Relaxed point defects in FeNi7 (Fm-3m)

Each is one defect in a periodic cell, named by the atoms that it adds and removes. Nearby atoms may have rearranged, and its site needn't be the most stable one. Unless it was free, the lattice is the bulk crystal's, which may come from another functional.

One interstitial Si atom (Fe8Ni56Si, net moment 62.3 μB), relaxed in r2SCAN with the lattice free:
65
Lattice="7.0274 0 -7.1113 -7.0274 -7.0274 0 -7.0274 7.0274 0" pbc="T T T"
Ni -1.772 -5.253 -7.072
Fe -3.511 -3.514 -7.091
Ni 0.003 -3.521 -7.08
Ni -5.25 -1.775 -7.072
Ni -1.769 -1.772 -7.105
Ni 1.774 -1.772 -7.105
Fe -7.025 0 -7.052
Ni -3.518 0 -7.08
Fe 0.003 0 -7.095
Ni 3.523 0 -7.08
Ni -5.25 1.775 -7.072
Ni -1.769 1.771 -7.105
Ni 1.774 1.771 -7.105
Fe -3.511 3.513 -7.091
Ni 0.003 3.52 -7.08
Ni -1.772 5.252 -7.072
Ni 0.003 -1.958 -5.435
Ni -1.955 0 -5.435
Ni 1.96 0 -5.435
Ni 0.003 1.957 -5.435
Ni -3.501 -5.246 -5.299
Ni -5.243 -3.504 -5.299
Ni -1.779 -3.524 -5.299
Ni -7.025 -1.754 -5.31
Ni -3.521 -1.782 -5.299
Ni -8.779 0 -5.31
Ni -5.271 0 -5.31
Ni -7.025 1.754 -5.31
Ni -3.521 1.781 -5.299
Ni -5.243 3.504 -5.299
Ni -1.779 3.523 -5.299
Ni -3.501 5.245 -5.299
Ni 0.003 0 -4.469
Fe -7.025 -3.491 -3.538
Ni -3.511 -3.514 -3.534
Ni -8.782 -1.758 -3.53
Ni -5.267 -1.758 -3.53
Ni -1.673 -1.676 -3.541
Ni 1.678 -1.676 -3.541
Fe -10.515 0 -3.538
Ni -7.025 0 -3.529
Fe -3.534 0 -3.538
Ni -1.673 1.675 -3.541
Ni 1.678 1.675 -3.541
Ni -8.782 1.757 -3.53
Ni -5.267 1.757 -3.53
Fe -7.025 3.49 -3.538
Ni -3.511 3.513 -3.534
Si 0.003 0 -2.482
Ni -3.502 -5.246 -1.769
Ni -5.243 -3.505 -1.769
Ni -1.779 -3.523 -1.769
Ni -3.52 -1.782 -1.769
Ni -3.52 1.781 -1.769
Ni -5.243 3.504 -1.769
Ni -1.779 3.522 -1.769
Ni -3.502 5.245 -1.769
Ni -7.025 -5.081 -1.66
Ni -7.025 -1.758 -1.749
Ni -12.106 0 -1.66
Ni -8.782 0 -1.749
Ni -5.267 0 -1.749
Ni -1.944 0 -1.66
Ni -7.025 1.757 -1.749
Ni -7.025 5.08 -1.66
